Relaxed structures: F-43m InP(111)A on R-3c Al2O3(0001)

4 cells of InP(111)A on 3 of Al2O3(0001), with [10-1] along [10-10]; the film is strained by −1.2% and −1.2% in the plane and +0.8% along its normal. The learned potential PET-MAD placed the film on the substrate, for up to three pairs of terminations. DFT then relaxed up to 6 Å on each side of the interface, with the rest of the substrate held and the rest of the film rigid, and the same atoms of each slab alone.

The interface (48 Al, 28 In, 72 O and 28 P atoms), relaxed in r2SCAN+rVV10:
176
Lattice="0 8.2256 0 -7.1236 -4.1128 0 0 0 53.76" pbc="T T F"
Al -2.374 -1.37 6.904
Al -4.748 2.742 6.904
Al 0.001 2.742 6.904
O -6.32 -2.845 7.096
O -4.053 -1.332 7.096
O -6.249 0.062 7.096
O -1.5 0.062 7.096
O -3.945 1.268 7.096
O -6.427 2.781 7.096
O -1.678 2.781 7.096
O -3.874 4.175 7.096
O -1.571 5.381 7.096
Al -2.374 1.37 7.979
Al -4.749 5.483 7.979
Al 0 5.483 7.979
Al -4.749 0 8.242
Al 0 0 8.242
Al -2.374 4.112 8.242
O -5.489 -1.463 9.242
O -3.112 0.089 9.243
O -5.646 1.371 9.244
O -0.896 1.371 9.244
O -3.115 2.649 9.242
O -5.486 4.202 9.243
O -0.737 4.202 9.243
O -3.271 5.484 9.244
O -0.74 6.762 9.242
Al -4.749 2.741 10.118
Al 0 2.741 10.118
Al -2.374 6.854 10.118
Al -4.749 -2.742 10.575
Al -2.375 1.371 10.575
Al 0 5.484 10.575
O -6.396 -2.631 11.42
O -3.829 -1.371 11.42
O -6.396 -0.111 11.42
O -1.647 -0.111 11.42
O -4.022 1.482 11.42
O -6.203 2.742 11.42
O -1.454 2.742 11.42
O -4.022 4.001 11.42
O -1.647 5.595 11.42
Al -4.749 0 12.258
Al 0 0 12.258
Al -2.374 4.113 12.258
Al -2.374 -1.371 12.741
Al -4.749 2.742 12.741
Al 0 2.742 12.741
O -5.476 -1.259 13.579
O -3.295 0 13.579
O -5.476 1.26 13.579
O -0.727 1.259 13.579
O -3.102 2.853 13.579
O -5.669 4.113 13.579
O -0.92 4.113 13.579
O -3.102 5.372 13.579
O -0.727 6.966 13.579
Al -4.749 -2.742 14.417
Al -2.374 1.371 14.417
Al 0 5.484 14.417
Al -4.749 0 14.899
Al 0 0 14.899
Al -2.374 4.113 14.899
O -6.203 -2.742 15.738
O -4.022 -1.482 15.738
O -6.396 0.111 15.738
O -1.647 0.111 15.738
O -3.829 1.371 15.738
O -6.396 2.63 15.738
O -1.647 2.631 15.738
O -4.022 4.224 15.738
O -1.454 5.484 15.738
Al -2.374 -1.371 16.576
Al -4.749 2.742 16.576
Al 0 2.742 16.576
Al -4.749 -2.742 17.058
Al -2.374 1.371 17.058
Al 0 5.484 17.058
O -5.669 -1.371 17.896
O -3.102 -0.111 17.896
O -5.476 1.482 17.896
O -0.727 1.482 17.896
O -3.295 2.742 17.896
O -5.476 4.001 17.896
O -0.727 4.001 17.896
O -3.102 5.595 17.896
O -0.92 6.855 17.896
Al -4.725 -0.004 18.76
Al -2.383 4.136 18.76
Al -0.016 8.207 18.76
Al 0 2.742 19.076
Al -2.375 -1.371 19.242
Al -4.749 2.743 19.24
O -4.026 -1.266 20.043
O -1.458 0.007 20.043
O -1.64 5.372 20.044
O -6.399 -2.754 20.126
O -6.287 -0.05 20.125
O -4.024 1.267 20.101
O -1.561 2.807 20.126
O -6.389 2.852 20.1
O -3.834 4.108 20.102
Al -2.383 1.304 21.123
Al -4.685 5.511 21.125
Al -0.054 5.526 21.123
Al -4.68 -0.023 21.389
Al -2.388 4.186 21.391
Al -0.055 8.179 21.388
Al 0.001 2.743 21.565
O -5.495 -1.416 22.162
O -3.13 0.044 22.244
O -0.854 1.356 22.165
O -0.772 4.176 22.163
O -3.22 5.495 22.248
O -0.771 6.803 22.244
O -5.608 1.301 22.272
O -3.069 2.719 22.273
O -5.569 4.208 22.274
Al -4.748 2.744 22.771
Al -2.373 -1.368 23.07
In -5.981 -3.218 24.495
In -6.106 0.561 24.494
In -2.17 2.653 24.49
P -4.468 -1.286 24.986
P -1.289 0.359 24.984
P -1.402 5.012 24.985
P -4.747 2.744 25.123
In -4.744 -1.338 27.519
In -1.186 0.646 27.519
In -1.225 4.801 27.519
In -4.751 2.75 27.742
P -0.015 2.735 28.412
P -3.541 0.676 28.475
P -3.574 4.841 28.474
P -0.029 6.829 28.475
In -3.565 0.695 31.005
In -0.003 2.751 31.005
In -3.565 4.808 31.005
In -0.003 6.864 31.005
P -5.94 -3.417 31.883
P -2.378 -1.361 31.883
P -5.94 0.695 31.883
P -2.378 2.752 31.883
In -5.94 -3.418 34.43
In -2.378 -1.361 34.43
In -5.94 0.695 34.43
In -2.378 2.751 34.43
P -4.752 -1.361 35.308
P -1.19 0.695 35.308
P -4.752 2.752 35.308
P -1.19 4.808 35.308
In -4.752 -1.361 37.855
In -1.19 0.695 37.855
In -4.752 2.751 37.855
In -1.19 4.808 37.855
P -3.565 0.695 38.733
P -0.003 2.752 38.733
P -3.565 4.808 38.733
P -0.003 6.864 38.733
In -3.565 0.695 41.28
In -0.003 2.751 41.28
In -3.565 4.808 41.28
In -0.003 6.864 41.28
P -5.943 -3.417 42.085
P -2.375 -1.357 42.083
P -2.374 2.749 42.084
P -5.939 0.697 42.314
In -6.107 -3.415 44.61
In -2.296 -1.217 44.607
In -2.295 2.605 44.608
In -5.945 0.696 45.013
P -4.691 -1.463 45.563
P -4.688 2.86 45.562
P -1.318 4.807 45.557
P -1.192 0.694 45.785
In -3.565 4.811 46.872

The strained slab of F-43m InP(111)A alone (28 In and 28 P atoms), relaxed in r2SCAN+rVV10:
56
Lattice="0 8.2256 0 -7.1236 -4.1128 0 0 0 35.84" pbc="T T F"
In -6.041 -3.258 6.92
In -6.022 0.546 6.923
In -2.185 2.742 6.919
P -4.436 -1.354 7.019
P -1.367 0.387 7.01
P -1.337 5.083 7.017
P -4.746 2.759 7.089
In -4.74 -1.361 9.6
In -1.207 0.671 9.593
In -1.202 4.823 9.598
In -4.754 2.754 9.69
P -3.567 0.685 10.531
P -0.013 2.744 10.505
P -3.564 4.817 10.531
P -0.016 6.861 10.531
In -3.576 0.697 13.069
In -0.015 2.753 13.069
In -3.576 4.809 13.069
In -0.015 6.866 13.069
P -5.951 -3.416 13.947
P -2.389 -1.359 13.947
P -5.951 0.697 13.947
P -2.389 2.753 13.947
In -5.951 -3.416 16.494
In -2.389 -1.36 16.494
In -5.951 0.697 16.494
In -2.389 2.753 16.494
P -4.764 -1.359 17.372
P -1.202 0.697 17.372
P -4.764 2.753 17.372
P -1.202 4.81 17.372
In -4.764 -1.36 19.919
In -1.202 0.697 19.919
In -4.764 2.753 19.919
In -1.202 4.809 19.919
P -3.576 0.697 20.797
P -0.015 2.753 20.797
P -3.576 4.81 20.797
P -0.015 6.866 20.797
In -3.576 0.697 23.344
In -0.015 2.753 23.344
In -3.576 4.809 23.344
In -0.015 6.866 23.344
P -5.954 -3.415 24.148
P -2.386 -1.355 24.146
P -2.386 2.75 24.147
P -5.951 0.698 24.378
In -6.118 -3.414 26.673
In -2.307 -1.216 26.671
In -2.306 2.607 26.672
In -5.956 0.698 27.076
P -4.703 -1.461 27.627
P -4.7 2.862 27.625
P -1.329 4.808 27.621
P -1.203 0.696 27.849
In -3.576 4.813 28.936

The interface (48 Al, 28 In, 72 O and 28 P atoms), relaxed in r2SCAN+rVV10:
176
Lattice="0 8.2256 0 -7.1236 -4.1128 0 0 0 53.76" pbc="T T F"
Al -2.374 -1.37 6.622
Al -4.748 2.742 6.622
Al 0.001 2.742 6.622
O -6.32 -2.845 6.814
O -4.053 -1.332 6.814
O -6.249 0.062 6.814
O -1.5 0.062 6.814
O -3.945 1.268 6.814
O -6.427 2.781 6.814
O -1.678 2.781 6.814
O -3.874 4.175 6.814
O -1.571 5.381 6.814
Al -2.374 1.37 7.697
Al -4.749 5.483 7.697
Al 0 5.483 7.697
Al -4.749 0 7.96
Al 0 0 7.96
Al -2.374 4.112 7.96
O -5.489 -1.463 8.96
O -3.112 0.089 8.961
O -5.646 1.371 8.962
O -0.896 1.371 8.962
O -3.115 2.649 8.96
O -5.486 4.202 8.961
O -0.737 4.202 8.961
O -3.271 5.484 8.962
O -0.74 6.762 8.96
Al -4.749 2.741 9.836
Al 0 2.741 9.836
Al -2.374 6.854 9.836
Al -4.749 -2.742 10.293
Al -2.375 1.371 10.293
Al 0 5.484 10.293
O -6.396 -2.631 11.138
O -3.829 -1.371 11.138
O -6.396 -0.111 11.138
O -1.647 -0.111 11.138
O -4.022 1.482 11.138
O -6.203 2.742 11.138
O -1.454 2.742 11.138
O -4.022 4.001 11.138
O -1.647 5.595 11.138
Al -4.749 0 11.976
Al 0 0 11.976
Al -2.374 4.113 11.976
Al -2.374 -1.371 12.459
Al -4.749 2.742 12.459
Al 0 2.742 12.459
O -5.476 -1.259 13.297
O -3.295 0 13.297
O -5.476 1.26 13.297
O -0.727 1.259 13.297
O -3.102 2.853 13.297
O -5.669 4.113 13.297
O -0.92 4.113 13.297
O -3.102 5.372 13.297
O -0.727 6.966 13.297
Al -4.749 -2.742 14.135
Al -2.374 1.371 14.135
Al 0 5.484 14.135
Al -4.749 0 14.618
Al 0 0 14.618
Al -2.374 4.113 14.618
O -6.203 -2.742 15.456
O -4.022 -1.482 15.456
O -6.396 0.111 15.456
O -1.647 0.111 15.456
O -3.829 1.371 15.456
O -6.396 2.63 15.456
O -1.647 2.631 15.456
O -4.022 4.224 15.456
O -1.454 5.484 15.456
Al -2.374 -1.371 16.294
Al -4.749 2.742 16.294
Al 0 2.742 16.294
Al -4.749 -2.742 16.776
Al -2.374 1.371 16.776
Al 0 5.484 16.776
O -5.669 -1.371 17.614
O -3.102 -0.111 17.614
O -5.476 1.482 17.614
O -0.727 1.482 17.614
O -3.295 2.742 17.614
O -5.476 4.001 17.614
O -0.727 4.001 17.614
O -3.102 5.595 17.614
O -0.92 6.855 17.614
Al -2.364 4.113 18.44
Al -4.75 -0.007 18.46
Al -0.005 0.009 18.458
Al -2.381 -1.369 18.946
Al -4.746 2.74 18.896
Al -0.001 2.732 18.948
O -6.385 -2.849 19.794
O -4.041 -1.276 19.763
O -6.242 0.006 19.802
O -1.463 0.01 19.766
O -4.024 1.297 19.804
O -6.367 2.834 19.789
O -1.641 2.839 19.818
O -3.872 4.103 19.797
O -1.625 5.351 19.772
Al -7.119 1.404 20.719
Al -4.75 -2.729 20.798
Al -2.369 1.346 20.811
Al -2.42 4.115 21.015
Al -4.752 -0.025 21.062
Al -0.03 8.207 21.058
O -5.445 -1.429 21.946
O -3.176 0.077 21.887
O -5.653 1.291 21.94
O -3.22 5.439 21.897
O -0.749 6.765 21.871
O -0.878 1.274 21.963
Al -4.761 2.729 22.002
O -3.07 2.709 21.957
O -0.797 4.135 22.004
O -5.578 4.211 21.966
Al -7.057 -1.524 22.458
Al -2.392 -1.359 22.459
P -0.837 4.325 23.75
In -2.471 -1.108 25.104
In -6.244 0.98 25.548
In -2.377 3.205 25.52
In -6.132 -2.982 25.894
P -4.872 3.069 26.148
P -4.787 -0.945 26.347
P -1.448 0.976 26.347
P -1.407 5.28 26.608
In -4.865 3.064 28.848
In -4.865 -1.029 28.911
In -1.321 1.017 28.909
In -1.306 5.126 29.056
P -3.684 1.018 29.814
P -0.123 3.074 29.814
P -3.684 5.13 29.814
P -0.123 7.187 29.814
In -3.685 1.017 32.361
In -0.123 3.074 32.361
In -3.685 5.13 32.361
In -0.123 7.186 32.361
P -6.059 -3.095 33.239
P -2.497 -1.039 33.239
P -6.059 1.018 33.239
P -2.497 3.074 33.239
In -6.059 -3.095 35.786
In -2.497 -1.039 35.786
In -6.059 1.017 35.786
In -2.497 3.074 35.786
P -4.872 -1.039 36.664
P -1.31 1.018 36.664
P -4.872 3.074 36.664
P -1.31 5.13 36.664
In -4.872 -1.039 39.211
In -1.31 1.017 39.211
In -4.872 3.074 39.211
In -1.31 5.13 39.211
P -3.684 1.018 40.089
P -0.123 3.074 40.089
P -3.684 5.13 40.089
P -0.123 7.187 40.089
In -3.684 1.033 42.641
In -0.146 3.076 42.64
In -3.683 5.12 42.641
In -0.127 7.191 42.632
P -6.054 -3.072 43.523
P -2.522 -1.037 43.521
P -6.055 1.002 43.521
P -2.503 3.076 43.494
In -6.274 -3.452 46.038
In -2.083 -1.046 46.035
In -6.28 1.374 46.036
In -2.511 3.07 46.05
P -1.35 1.065 47.152
P -4.825 3.071 47.155
P -1.35 5.073 47.158

The strained slab of F-43m InP(111)A alone (28 In and 28 P atoms), relaxed in r2SCAN+rVV10:
56
Lattice="0 8.2256 0 -7.1236 -4.1128 0 0 0 38.4" pbc="T T F"
P -0.122 7.131 7.415
In -6.181 -3.364 9.027
In -2.257 -1.083 9.028
In -6.169 1.175 9.027
P -4.873 -1.097 9.64
In -2.481 3.045 9.99
P -1.292 0.938 10.265
P -4.9 3.021 10.266
P -1.274 5.137 10.283
In -4.869 -1.084 12.455
In -1.31 0.975 12.781
In -4.865 3.028 12.782
In -1.31 5.081 12.793
P -3.683 0.971 13.586
P -0.121 3.027 13.586
P -3.683 5.084 13.586
P -0.121 7.14 13.586
In -3.683 0.971 16.133
In -0.121 3.027 16.133
In -3.683 5.083 16.133
In -0.121 7.14 16.133
P -6.057 -3.142 17.011
P -2.495 -1.085 17.011
P -6.057 0.971 17.011
P -2.495 3.027 17.011
In -6.057 -3.142 19.558
In -2.495 -1.086 19.558
In -6.057 0.971 19.558
In -2.495 3.027 19.558
P -4.87 -1.085 20.436
P -1.308 0.971 20.436
P -4.87 3.027 20.436
P -1.308 5.084 20.436
In -4.87 -1.086 22.983
In -1.308 0.97 22.983
In -4.87 3.027 22.983
In -1.308 5.083 22.983
P -3.683 0.971 23.861
P -0.121 3.027 23.861
P -3.683 5.084 23.861
P -0.121 7.14 23.861
In -3.682 0.986 26.414
In -0.144 3.03 26.413
In -3.681 5.073 26.414
In -0.126 7.144 26.404
P -6.052 -3.119 27.295
P -2.521 -1.083 27.294
P -6.054 0.956 27.294
P -2.502 3.03 27.267
In -6.272 -3.499 29.811
In -2.081 -1.093 29.808
In -6.278 1.327 29.808
In -2.51 3.023 29.822
P -1.348 1.018 30.925
P -4.823 3.024 30.927
P -1.348 5.026 30.931
